Relaxed structures from a DFT study of SiClF3 adsorbed on Si-terminated Mo5Si3(110)

They can include metastable forms and reference structures, such as a clean host or a free molecule. Learned potentials proposed many of the starting structures, and made any amorphous part.

A slab (ClF3Mo30Si25), relaxed in rev-vdW-DF2 with the first 21 atoms held:
59
Lattice="10.0396 0 0 -0.743 10.012 0 0 0 25" pbc="T T F"
Si 9.141 0.834 6
Si 7.344 2.503 6
Si 5.547 4.172 6
Si 3.75 5.84 6
Si 1.953 7.509 6
Si 0.156 9.178 6
Mo 6.842 0.161 7.01
Mo 1.4 1.508 7.01
Mo 3.248 3.498 7.01
Mo 7.846 4.845 7.01
Mo -0.346 6.835 7.01
Mo 4.251 8.183 7.01
Si 4.121 0.834 7.129
Si 0.527 4.172 7.129
Si 6.973 7.509 7.129
Mo 8.93 2.409 8.058
Mo 5.758 2.597 8.058
Mo 5.335 5.746 8.058
Mo 2.164 5.935 8.058
Mo 1.741 9.083 8.058
Mo 8.61 9.272 8.058
Mo 5.002 0.016 9.433
Si 0.776 0.836 9.375
Si 7.466 0.833 9.377
Mo 3.241 1.653 9.433
Mo 1.408 3.354 9.432
Si 3.872 4.171 9.377
Si 7.221 4.173 9.377
Mo -0.354 4.99 9.432
Mo 7.854 6.691 9.433
Si 0.279 7.507 9.377
Si 3.627 7.51 9.377
Mo 6.092 8.327 9.433
Mo 8.946 2.427 10.723
Mo 5.741 2.579 10.725
Mo 5.354 5.765 10.723
Mo 2.148 5.917 10.725
Mo 1.758 9.102 10.723
Mo 8.593 9.252 10.721
Mo 6.841 0.159 11.736
Mo 1.401 1.509 11.731
Mo 3.247 3.496 11.734
Mo 7.848 4.848 11.736
Mo -0.348 6.835 11.735
Mo 4.255 8.185 11.735
Si 0.527 4.172 11.847
Si 4.121 0.835 11.852
Si 6.973 7.509 11.852
Si 9.141 0.832 12.747
Si 7.345 2.504 12.755
Si 5.547 4.173 12.754
Si 3.752 5.841 12.753
Si 1.954 7.511 12.752
Si 0.155 9.178 12.755
F 2.529 2.481 15.401
Cl 1.003 5.013 15.652
F 0.007 2.232 15.82
Si 1.289 3.088 16.169
F 1.559 2.969 17.719

A slab (ClF3Mo30Si25), relaxed in rev-vdW-DF2 with the first 21 atoms held:
59
Lattice="10.0396 0 0 -0.743 10.012 0 0 0 25" pbc="T T F"
Si 9.141 0.834 6
Si 7.344 2.503 6
Si 5.547 4.172 6
Si 3.75 5.84 6
Si 1.953 7.509 6
Si 0.156 9.178 6
Mo 6.842 0.161 7.01
Mo 1.4 1.508 7.01
Mo 3.248 3.498 7.01
Mo 7.846 4.845 7.01
Mo -0.346 6.835 7.01
Mo 4.251 8.183 7.01
Si 4.121 0.834 7.129
Si 0.527 4.172 7.129
Si 6.973 7.509 7.129
Mo 8.93 2.409 8.058
Mo 5.758 2.597 8.058
Mo 5.335 5.746 8.058
Mo 2.164 5.935 8.058
Mo 1.741 9.083 8.058
Mo 8.61 9.272 8.058
Mo 5.003 0.016 9.432
Si 0.777 0.835 9.377
Si 7.467 0.833 9.377
Mo 3.24 1.652 9.432
Mo 1.407 3.353 9.433
Si 3.872 4.17 9.375
Si 7.222 4.173 9.377
Mo -0.354 4.99 9.433
Mo 7.854 6.691 9.433
Si 0.279 7.507 9.377
Si 3.626 7.511 9.376
Mo 6.092 8.327 9.433
Mo 8.947 2.427 10.725
Mo 5.742 2.579 10.722
Mo 5.352 5.765 10.72
Mo 2.147 5.915 10.723
Mo 1.758 9.101 10.725
Mo 8.592 9.253 10.723
Mo 6.84 0.158 11.735
Mo 1.401 1.51 11.735
Mo 3.247 3.497 11.732
Mo 7.847 4.846 11.736
Mo -0.349 6.833 11.735
Mo 4.254 8.183 11.734
Si 4.121 0.834 11.847
Si 0.527 4.171 11.852
Si 6.972 7.509 11.852
Si 5.547 4.174 12.747
Si 9.141 0.833 12.754
Si 7.343 2.502 12.755
Si 3.75 5.839 12.755
Si 1.951 7.506 12.752
Si 0.154 9.177 12.753
F 2.147 2.451 15.407
Cl 2.979 9.96 15.65
F 4.666 2.747 15.809
Si 3.403 1.868 16.167
F 3.141 1.984 17.719

A slab (ClF3Mo30Si25), relaxed in rev-vdW-DF2 with the first 21 atoms held:
59
Lattice="10.0396 0 0 -0.743 10.012 0 0 0 25" pbc="T T F"
Si 9.141 0.834 6
Si 7.344 2.503 6
Si 5.547 4.172 6
Si 3.75 5.84 6
Si 1.953 7.509 6
Si 0.156 9.178 6
Mo 6.842 0.161 7.01
Mo 1.4 1.508 7.01
Mo 3.248 3.498 7.01
Mo 7.846 4.845 7.01
Mo -0.346 6.835 7.01
Mo 4.251 8.183 7.01
Si 4.121 0.834 7.129
Si 0.527 4.172 7.129
Si 6.973 7.509 7.129
Mo 8.93 2.409 8.058
Mo 5.758 2.597 8.058
Mo 5.335 5.746 8.058
Mo 2.164 5.935 8.058
Mo 1.741 9.083 8.058
Mo 8.61 9.272 8.058
Mo 5.002 0.016 9.433
Si 0.775 0.836 9.377
Si 7.466 0.833 9.377
Mo 3.24 1.652 9.432
Mo 1.408 3.354 9.432
Si 3.872 4.17 9.376
Si 7.222 4.172 9.377
Mo -0.354 4.99 9.432
Mo 7.853 6.691 9.433
Si 0.278 7.508 9.377
Si 3.627 7.511 9.377
Mo 6.091 8.327 9.433
Mo 8.946 2.426 10.724
Mo 5.74 2.579 10.723
Mo 5.354 5.764 10.721
Mo 2.147 5.917 10.723
Mo 1.758 9.102 10.724
Mo 8.592 9.252 10.722
Mo 6.84 0.157 11.735
Mo 1.402 1.509 11.734
Mo 3.247 3.497 11.732
Mo 7.846 4.847 11.735
Mo -0.348 6.833 11.735
Mo 4.253 8.184 11.736
Si 0.527 4.171 11.847
Si 4.121 0.834 11.852
Si 6.973 7.508 11.852
Si 3.752 5.841 12.748
Si 9.14 0.832 12.752
Si 7.341 2.501 12.752
Si 5.546 4.172 12.755
Si 1.952 7.508 12.755
Si 0.154 9.177 12.754
F 2.394 2.392 15.382
Cl 9.738 3.599 15.656
F 2.339 4.922 15.822
Si 1.646 3.543 16.163
F 1.804 3.277 17.71

A slab (ClF3Mo30Si25), relaxed in rev-vdW-DF2 with the first 21 atoms held:
59
Lattice="10.0396 0 0 -0.743 10.012 0 0 0 25" pbc="T T F"
Si 9.141 0.834 6
Si 7.344 2.503 6
Si 5.547 4.172 6
Si 3.75 5.84 6
Si 1.953 7.509 6
Si 0.156 9.178 6
Mo 6.842 0.161 7.01
Mo 1.4 1.508 7.01
Mo 3.248 3.498 7.01
Mo 7.846 4.845 7.01
Mo -0.346 6.835 7.01
Mo 4.251 8.183 7.01
Si 4.121 0.834 7.129
Si 0.527 4.172 7.129
Si 6.973 7.509 7.129
Mo 8.93 2.409 8.058
Mo 5.758 2.597 8.058
Mo 5.335 5.746 8.058
Mo 2.164 5.935 8.058
Mo 1.741 9.083 8.058
Mo 8.61 9.272 8.058
Mo 5.003 0.016 9.431
Si 0.776 0.836 9.376
Si 7.466 0.834 9.377
Mo 3.24 1.652 9.431
Mo 1.408 3.354 9.433
Si 3.873 4.17 9.377
Si 7.222 4.173 9.377
Mo -0.354 4.99 9.434
Mo 7.854 6.691 9.433
Si 0.279 7.507 9.377
Si 3.627 7.51 9.377
Mo 6.092 8.327 9.433
Mo 8.946 2.427 10.723
Mo 5.742 2.58 10.725
Mo 5.354 5.765 10.722
Mo 2.148 5.916 10.725
Mo 1.759 9.101 10.723
Mo 8.592 9.254 10.721
Mo 6.841 0.159 11.735
Mo 1.403 1.511 11.732
Mo 3.244 3.494 11.735
Mo 7.848 4.848 11.736
Mo -0.347 6.834 11.736
Mo 4.255 8.187 11.735
Si 4.121 0.835 11.845
Si 0.527 4.172 11.853
Si 6.973 7.51 11.852
Si 9.142 0.834 12.752
Si 7.344 2.504 12.755
Si 5.547 4.174 12.754
Si 3.753 5.842 12.751
Si 1.954 7.511 12.756
Si 0.156 9.179 12.75
F 2.621 3.382 15.459
Cl 4.564 1.141 15.58
F 1.615 1.055 15.854
Si 2.841 1.994 16.182
F 2.873 2.247 17.74

A slab (ClF3Mo30Si25), relaxed in rev-vdW-DF2 with the first 21 atoms held:
59
Lattice="10.0396 0 0 -0.743 10.012 0 0 0 25" pbc="T T F"
Si 9.141 0.834 6
Si 7.344 2.503 6
Si 5.547 4.172 6
Si 3.75 5.84 6
Si 1.953 7.509 6
Si 0.156 9.178 6
Mo 6.842 0.161 7.01
Mo 1.4 1.508 7.01
Mo 3.248 3.498 7.01
Mo 7.846 4.845 7.01
Mo -0.346 6.835 7.01
Mo 4.251 8.183 7.01
Si 4.121 0.834 7.129
Si 0.527 4.172 7.129
Si 6.973 7.509 7.129
Mo 8.93 2.409 8.058
Mo 5.758 2.597 8.058
Mo 5.335 5.746 8.058
Mo 2.164 5.935 8.058
Mo 1.741 9.083 8.058
Mo 8.61 9.272 8.058
Mo 5.002 0.017 9.433
Si 0.776 0.836 9.377
Si 7.468 0.832 9.377
Mo 3.24 1.653 9.433
Mo 1.408 3.354 9.433
Si 3.872 4.171 9.377
Si 7.222 4.173 9.375
Mo -0.353 4.99 9.432
Mo 7.853 6.691 9.431
Si 0.278 7.508 9.377
Si 3.627 7.511 9.377
Mo 6.091 8.327 9.431
Mo 8.947 2.427 10.723
Mo 5.742 2.579 10.721
Mo 5.352 5.765 10.723
Mo 2.147 5.917 10.725
Mo 1.759 9.103 10.722
Mo 8.594 9.254 10.725
Mo 6.841 0.16 11.735
Mo 1.403 1.511 11.736
Mo 3.247 3.497 11.736
Mo 7.848 4.847 11.731
Mo -0.348 6.832 11.735
Mo 4.255 8.186 11.735
Si 6.973 7.509 11.847
Si 4.122 0.835 11.852
Si 0.527 4.171 11.852
Si 5.548 4.172 12.749
Si 9.143 0.835 12.754
Si 7.344 2.504 12.754
Si 3.752 5.842 12.756
Si 1.954 7.512 12.752
Si 0.159 9.178 12.753
F 9.516 6.031 15.406
Cl 7.426 8.128 15.616
F 7.131 5.192 15.852
Si 8.168 6.34 16.171
F 8.466 6.327 17.72
